Relaxed structures: K2BaCr2O8

In K2BaCr2O8, one Cr atom in 4 was replaced by V or Mo. All runs used one cell of 26 atoms, in which the atoms and the lattice relaxed.

K2BaCr2O8 (R-3m), relaxed in r2SCAN (VASP):
{"group": "R-3m", "cell": {"a": 5.707, "c": 21.562}, "sites": [["Ba", "3a", 0, 0, 0], ["Cr", "6c", 0, 0, 0.4062], ["K", "6c", 0, 0, 0.2012], ["O", "6c", 0, 0, 0.3294], ["O", "18h", 0.0168, 0.5084, 0.2352]]}

K2BaCr2O8 (R-3m), relaxed in PBEsol (Quantum ESPRESSO):
{"group": "R-3m", "cell": {"a": 5.671, "c": 21.44}, "sites": [["Ba", "3a", 0, 0, 0], ["Cr", "6c", 0, 0, 0.406], ["K", "6c", 0, 0, 0.2014], ["O", "6c", 0, 0, 0.3293], ["O", "18h", 0.0169, 0.5084, 0.2354]]}

K2BaCr2O8 (R-3m), relaxed in HSE06 (VASP):
{"group": "R-3m", "cell": {"a": 5.748, "c": 21.657}, "sites": [["Ba", "3a", 0, 0, 0], ["Cr", "6c", 0, 0, 0.405], ["K", "6c", 0, 0, 0.201], ["O", "6c", 0, 0, 0.33], ["O", "18h", 0.0232, 0.5116, 0.237]]}

V substituting for Cr in K2BaCr2O8 (R-3m), 1 in 4, spin-polarized, relaxed in r2SCAN (VASP):
26
Lattice="5.7296 0 0 -2.8648 -4.962 0 0 -3.308 -14.4048" pbc="T T T"
O 0 -6.616 -14.325
V 2.865 -4.962 -12.881
O 2.865 -6.574 -12.273
O 1.469 -4.156 -12.273
O 4.261 -4.156 -12.273
K 0 -6.616 -11.483
K 0 -3.308 -10.042
O -1.509 -5.745 -9.304
O 1.509 -5.745 -9.304
O 2.865 -3.396 -9.304
Cr 2.865 -4.962 -8.76
O 0 -3.308 -7.284
Ba 2.865 -1.654 -7.187
O 2.865 -4.962 -7.106
Cr 0 -3.308 -5.628
O 0 -4.874 -5.086
O 1.356 -2.525 -5.086
O 4.374 -2.525 -5.086
K 2.865 -4.962 -4.342
K 2.865 -1.654 -2.856
O -1.352 -4.089 -2.134
O 1.352 -4.089 -2.134
O 0 -1.747 -2.134
Cr 0 -3.308 -1.582
O 2.865 -1.654 -0.155
Ba 2.865 -4.962 -0.042

V substituting for Cr in K2BaCr2O8 (R-3m), 1 in 4, spin-polarized, relaxed in PBEsol (Quantum ESPRESSO):
26
Lattice="5.6958 0 0 -2.8479 -4.9327 0 0 -3.2885 -14.3056" pbc="T T T"
O 0 -6.577 -14.227
V 2.848 -4.933 -12.755
O 2.848 -6.545 -12.189
O 1.452 -4.127 -12.189
O 4.244 -4.127 -12.189
K 0 -6.577 -11.435
K 0 -3.288 -9.994
O -1.501 -5.71 -9.238
O 1.501 -5.71 -9.238
O 2.848 -3.377 -9.238
Cr 2.848 -4.933 -8.696
O 0 -3.288 -7.241
O 2.848 -4.933 -7.053
Ba 2.848 -1.644 -7.147
Cr 0 -3.288 -5.598
O 0 -4.844 -5.057
O 1.347 -2.511 -5.057
O 4.349 -2.511 -5.057
K 2.848 -4.933 -4.322
K 2.848 -1.644 -2.84
O -1.345 -4.065 -2.112
O 1.345 -4.065 -2.112
O 0 -1.735 -2.112
Cr 0 -3.288 -1.569
O 2.848 -1.644 -0.153
Ba -2.848 -4.933 -0.004

Mo substituting for Cr in K2BaCr2O8 (R-3m), 1 in 4, relaxed in r2SCAN (VASP):
26
Lattice="5.7874 0 0 -2.8937 -5.0121 0 0 -3.3414 -14.3331" pbc="T T T"
O 0 -6.683 -14.24
Mo 2.894 -5.012 -12.774
O 2.894 -6.684 -12.202
O 1.446 -4.176 -12.202
O 4.342 -4.176 -12.202
K 0 -6.683 -11.43
K 0 -3.341 -10.004
O -1.537 -5.795 -9.249
O 1.537 -5.795 -9.249
O 2.894 -3.445 -9.249
Cr 2.894 -5.012 -8.704
O 0 -3.341 -7.264
Ba 2.894 -1.671 -7.157
O 2.894 -5.012 -7.051
Cr 0 -3.341 -5.611
O 0 -4.91 -5.071
O 1.359 -2.557 -5.071
O 4.429 -2.557 -5.071
K 2.894 -5.012 -4.319
K 2.894 -1.671 -2.877
O -1.355 -4.124 -2.116
O 1.355 -4.124 -2.116
O 0 -1.777 -2.116
Cr 0 -3.341 -1.569
O 2.894 -1.671 -0.21
Ba 2.894 -5.012 -0.037

Mo substituting for Cr in K2BaCr2O8 (R-3m), 1 in 4, relaxed in PBEsol (Quantum ESPRESSO):
26
Lattice="5.7539 0 0 -2.8769 -4.983 0 0 -3.322 -14.2495" pbc="T T T"
O 0 -6.644 -14.155
Mo 2.877 -4.983 -12.704
O 2.877 -6.653 -12.13
O 1.431 -4.148 -12.13
O 4.323 -4.148 -12.13
K 0 -6.644 -11.364
K 0 -3.322 -9.941
O -1.528 -5.762 -9.189
O 1.528 -5.762 -9.189
O 2.877 -3.426 -9.189
Cr 2.877 -4.983 -8.646
O 0 -3.322 -7.225
Ba 2.877 -1.661 -7.116
O 2.877 -4.983 -7.006
Cr 0 -3.322 -5.585
O 0 -4.881 -5.048
O 1.35 -2.542 -5.048
O 4.404 -2.542 -5.048
K 2.877 -4.983 -4.298
K 2.877 -1.661 -2.862
O -1.346 -4.099 -2.1
O 1.346 -4.099 -2.1
O 0 -1.768 -2.1
Cr 0 -3.322 -1.555
O 2.877 -1.661 -0.221
Ba 2.877 -4.983 -0.041

Mo substituting for Cr in K2BaCr2O8 (R-3m), 1 in 4, relaxed in HSE06 (VASP):
26
Lattice="5.8375 0 0 -2.9187 -5.0554 0 0 -3.3703 -14.3805" pbc="T T T"
O 0 -6.741 -14.296
Mo 2.919 -5.055 -12.838
O 2.919 -6.719 -12.276
O 1.478 -4.224 -12.276
O 4.359 -4.224 -12.276
K 0 -6.741 -11.456
K 0 -3.37 -10.051
O -1.579 -5.829 -9.239
O 1.579 -5.829 -9.239
O 2.919 -3.509 -9.239
Cr 2.919 -5.055 -8.706
O 0 -3.37 -7.283
Ba 2.919 -1.685 -7.182
O 2.919 -5.055 -7.084
Cr 0 -3.37 -5.66
O 0 -4.919 -5.132
O 1.341 -2.596 -5.132
O 4.496 -2.596 -5.132
K 2.919 -5.055 -4.332
K 2.919 -1.685 -2.89
O -1.337 -4.142 -2.081
O 1.337 -4.142 -2.081
O 0 -1.826 -2.081
Cr 0 -3.37 -1.547
O 2.919 -1.685 -0.208
Ba 2.919 -5.055 -0.036
